Relaxed surfaces of CdAl4Sb4S (R3m)

Miller indices refer to the conventional cell with roughly a = 4.4 Å, c = 53.3 Å. A slab's termination, or an adsorbate's site, needn't be the most stable one. Unless it was free, the lattice is the bulk crystal's, which may come from another functional.

A (11-20) slab (20 Al, 5 Cd, 5 S and 20 Sb atoms), relaxed in r2SCAN+rVV10:
50
Lattice="7.4904 0 0 2.4968 17.5095 0 0 0 23.0292" pbc="T T F"
Sb 2.402 4.004 6.895
Sb 7.413 7.581 6.879
Sb 4.91 11.135 6.883
Sb 2.399 14.674 6.871
S 5.056 0.959 7.368
Al 4.707 3.094 7.737
Al 2.201 6.531 7.678
Al 7.195 10.096 7.673
Al 4.676 13.653 7.68
Cd 9.793 17.234 7.826
Al 3.878 10.387 9.241
Al 8.877 13.938 9.231
Al 1.403 3.265 9.27
Al 6.399 6.868 9.257
Sb 3.869 7.711 9.334
Sb 8.852 11.265 9.34
Cd 3.784 0.044 9.412
Sb 6.4 4.205 9.377
Sb 6.349 14.797 9.351
S 1.352 0.991 9.453
Cd 0.067 0.034 11.515
S 5.094 0.995 11.515
Al 5.105 3.275 11.515
Sb 2.586 4.146 11.515
Al 2.608 6.825 11.515
Sb 7.579 7.713 11.515
Al 7.588 10.385 11.515
Sb 5.051 11.221 11.515
Al 5.073 13.905 11.515
Sb 2.543 14.77 11.515
Cd 3.784 0.044 13.617
S 1.352 0.991 13.576
Sb 6.4 4.205 13.652
Sb 3.869 7.711 13.695
Sb 8.852 11.265 13.69
Sb 6.349 14.797 13.678
Al 1.403 3.265 13.759
Al 6.399 6.868 13.772
Al 3.878 10.387 13.789
Al 8.877 13.938 13.798
Cd 9.793 17.234 15.203
Al 4.707 3.094 15.292
Al 4.676 13.653 15.349
Al 2.201 6.531 15.351
Al 7.195 10.096 15.356
S 5.056 0.959 15.661
Sb 2.402 4.004 16.134
Sb 7.413 7.581 16.15
Sb 4.91 11.135 16.146
Sb 2.399 14.674 16.158

A (0 1 -1 20) slab (20 Al, 5 Cd, 5 S and 20 Sb atoms), relaxed in r2SCAN+rVV10 with the first 10 atoms held:
50
Lattice="4.3246 0 0 0 30.4958 0 0 0 23.2708" pbc="T T F"
Al 0 5.742 11.491
Sb 2.162 7.277 11.505
Al 0 11.876 11.541
Sb 2.162 13.414 11.559
Al 0 18.014 11.596
Sb 2.162 19.55 11.613
Al 0 24.151 11.65
Sb 2.162 25.681 11.658
S 2.162 1.37 11.78
Cd 0 30.33 11.765
Sb 2.162 13.669 6.917
Sb 2.162 1.555 7.021
Sb 2.162 19.78 6.971
Sb 2.162 25.927 7.03
S 2.162 7.366 7.501
Al 0 12.392 7.671
Al 0 18.506 7.744
Al 0 0.272 7.845
Al 0 24.638 7.806
Cd 0 6.215 8.09
Al 2.162 8.784 9.297
Sb 0 10.323 9.312
Al 2.162 14.916 9.309
Sb 0 16.462 9.412
Al 2.162 21.038 9.357
Al 2.162 27.163 9.42
Cd 2.162 2.705 9.528
Sb 0 22.594 9.464
Sb 0 28.735 9.505
S 0 4.316 9.707
Sb 0 4.178 13.644
Al 2.162 2.611 13.711
Sb 0 10.269 13.677
Al 2.162 8.718 13.802
Al 2.162 14.873 13.846
Sb 0 16.421 13.752
Sb 0 22.65 13.849
Al 2.162 21.093 13.872
Cd 2.162 27.249 13.941
S 0 28.845 13.888
Al 0 0.062 15.29
Al 0 6.172 15.356
Al 0 12.285 15.383
Al 0 18.47 15.425
Cd 0 24.856 15.553
Sb 2.162 1.338 16.062
S 2.162 26.054 16.13
Sb 2.162 7.442 16.159
Sb 2.162 13.541 16.185
Sb 2.162 19.727 16.206

A (11-23) slab (40 Al, 10 Cd, 10 S and 40 Sb atoms), relaxed in r2SCAN+rVV10 with the first 40 atoms held:
100
Lattice="14.9809 0 0 -1.2484 17.6425 0 0 0 25.11" pbc="T T F"
Al 3.745 9.961 10.598
Al 11.236 9.961 10.598
Sb 1.248 10.85 10.708
Sb 8.739 10.85 10.708
Al 1.248 13.502 11.036
Al 8.739 13.502 11.036
Sb 6.242 14.38 11.144
Sb 13.732 14.38 11.144
Cd 6.242 17.117 11.482
Cd 13.732 17.117 11.482
S 4.994 0.362 11.592
S 12.484 0.362 11.592
Al 4.994 2.618 11.87
Al 12.484 2.618 11.87
Sb 2.497 3.504 11.98
Sb 9.987 3.504 11.98
Al 2.497 6.154 12.307
Al 9.987 6.154 12.307
Sb 0 7.045 12.417
Sb 7.49 7.045 12.417
Al 0 9.696 12.744
Al 7.49 9.696 12.744
Sb 4.994 10.585 12.854
Sb 12.484 10.585 12.854
Al 4.994 13.237 13.182
Al 12.484 13.237 13.182
Sb 2.497 14.115 13.29
Sb 9.987 14.115 13.29
Cd 2.497 16.852 13.628
Cd 9.987 16.852 13.628
S 1.248 0.097 13.738
S 8.739 0.097 13.738
Al 1.248 2.353 14.016
Al 8.739 2.353 14.016
Sb 6.242 3.239 14.126
Sb 13.732 3.239 14.126
Al 6.242 5.889 14.453
Al 13.732 5.889 14.453
Sb 3.745 6.78 14.563
Sb 11.236 6.78 14.563
S 4.895 0.854 7.384
S 12.145 0.894 7.442
Sb 2.263 3.969 7.397
Sb 9.625 3.981 7.421
Sb -0.191 7.506 7.8
Sb 7.285 7.513 7.821
Al 4.532 2.823 8.093
Al 11.886 3 8.142
Sb 4.765 10.962 8.314
Sb 12.264 10.972 8.324
Cd 14.305 0.719 8.357
Al 2.073 6.367 8.487
Al 9.537 6.381 8.511
Sb 2.256 14.431 8.74
Sb 9.755 14.447 8.747
Al -0.414 9.884 8.933
Al 7.059 9.887 8.935
Cd 2.916 17.04 9.242
Al 4.542 13.366 9.374
Al 12.033 13.376 9.383
S 8.701 0.566 9.547
Cd 9.732 17.083 9.515
S 1.355 0.612 9.581
Al 8.729 2.788 9.69
Al 1.343 2.93 9.655
Sb 13.751 3.798 9.844
Sb 6.247 3.795 9.854
Al 6.293 6.452 10.079
Al 13.798 6.493 10.065
Sb 3.763 7.305 10.274
Sb 11.26 7.303 10.276
Al 3.784 9.448 14.986
Al 11.293 9.438 14.986
Sb 8.767 10.305 15.008
Sb 1.275 10.387 14.99
Cd 5.786 16.453 15.222
Cd 13.57 16.378 15.278
Al 8.76 12.949 15.391
Sb 13.804 13.688 15.492
Sb 6.22 13.768 15.522
Al 1.495 13.048 15.56
Al 4.53 2.032 15.655
Al 11.954 2.213 15.7
S 12.565 0.015 15.777
S 3.596 17.51 15.869
Al 2.057 5.423 16.042
Al 9.517 5.473 16.063
Sb 2.199 2.824 16.497
Al -0.341 8.955 16.472
Al 7.039 8.975 16.489
Sb 9.62 2.854 16.555
Sb -0.231 6.351 16.908
Sb 7.225 6.371 16.926
Cd 10.408 15.646 16.912
Al 12.078 12.355 16.978
Al 4.382 12.5 17.035
Sb 12.331 9.788 17.435
Sb 4.779 9.893 17.427
Sb 9.773 13.268 17.896
Sb 2.34 13.72 17.889
